Relaxed surfaces of SbNa3Sr2O6 (Fddd)

Miller indices refer to the conventional cell with roughly a = 6.8 Å, b = 9.8 Å, c = 20.2 Å. A slab's termination, or an adsorbate's site, needn't be the most stable one. Unless it was free, the lattice is the bulk crystal's, which may come from another functional.

A (010) slab (18 Na, 36 O, 6 Sb and 12 Sr atoms), relaxed in r2SCAN:
72
Lattice="6.5243 0 0 -3.2622 9.9668 0 0 0 29.1813" pbc="T T F"
Na -2.447 7.475 7.938
Sr 0.808 0.832 8.03
O -0.816 2.492 7.988
Sr 4.085 4.151 8.03
O 2.173 6.112 8.074
O -0.542 8.838 8.074
Na 4.083 0.813 8.324
Na 0.81 4.171 8.324
O -0.638 6.062 8.334
O 2.27 8.888 8.334
Sb 0.816 7.475 8.465
O 2.447 2.492 8.655
Na -0.816 2.492 10.373
O 0.816 7.475 10.424
O 1.015 1.034 10.563
O 3.878 3.949 10.563
Sb 2.447 2.492 10.683
O 3.905 1.05 10.777
O 0.988 3.933 10.777
Sr -0.897 5.685 10.782
Na 2.459 5.8 10.824
Na -0.828 9.15 10.824
Sr 2.528 9.266 10.782
O -2.447 7.475 11.311
O 2.447 2.492 12.695
Na 0.816 7.475 13.077
Sr 4.067 0.805 13.298
Sr 0.826 4.179 13.298
O -0.987 6.021 13.265
Sb -2.447 7.475 13.314
O 2.618 8.929 13.265
Na 0.821 0.85 13.38
Na 4.072 4.133 13.38
O 2.614 6.029 13.359
O -0.983 8.921 13.359
O -0.816 2.492 13.868
O -2.447 7.475 15.313
O 4.245 1.046 15.822
O 0.648 3.938 15.822
Na -0.81 5.834 15.801
Na 2.441 9.116 15.801
O 0.644 1.038 15.917
Sb -0.816 2.492 15.867
O 4.249 3.945 15.917
Sr 2.436 5.788 15.883
Sr -0.805 9.162 15.883
Na 2.447 2.492 16.104
O 0.816 7.475 16.486
O -0.816 2.492 17.87
Sr 0.735 0.701 18.4
Na 4.09 0.817 18.357
Na 0.803 4.166 18.357
Sr 4.159 4.282 18.4
O 2.274 6.033 18.404
O -0.643 8.917 18.404
Sb 0.816 7.475 18.498
O -0.616 6.017 18.618
O 2.247 8.933 18.618
O 2.447 2.492 18.758
Na -2.447 7.475 18.808
O 0.816 7.475 20.526
Sb 2.447 2.492 20.716
O 0.993 1.079 20.847
O 3.901 3.905 20.847
Na 2.452 5.796 20.857
Na -0.821 9.154 20.857
O 3.804 1.129 21.107
O 1.089 3.854 21.107
Na -0.816 2.492 21.244
Sr -0.823 5.815 21.152
O -2.447 7.475 21.193
Sr 2.454 9.135 21.152
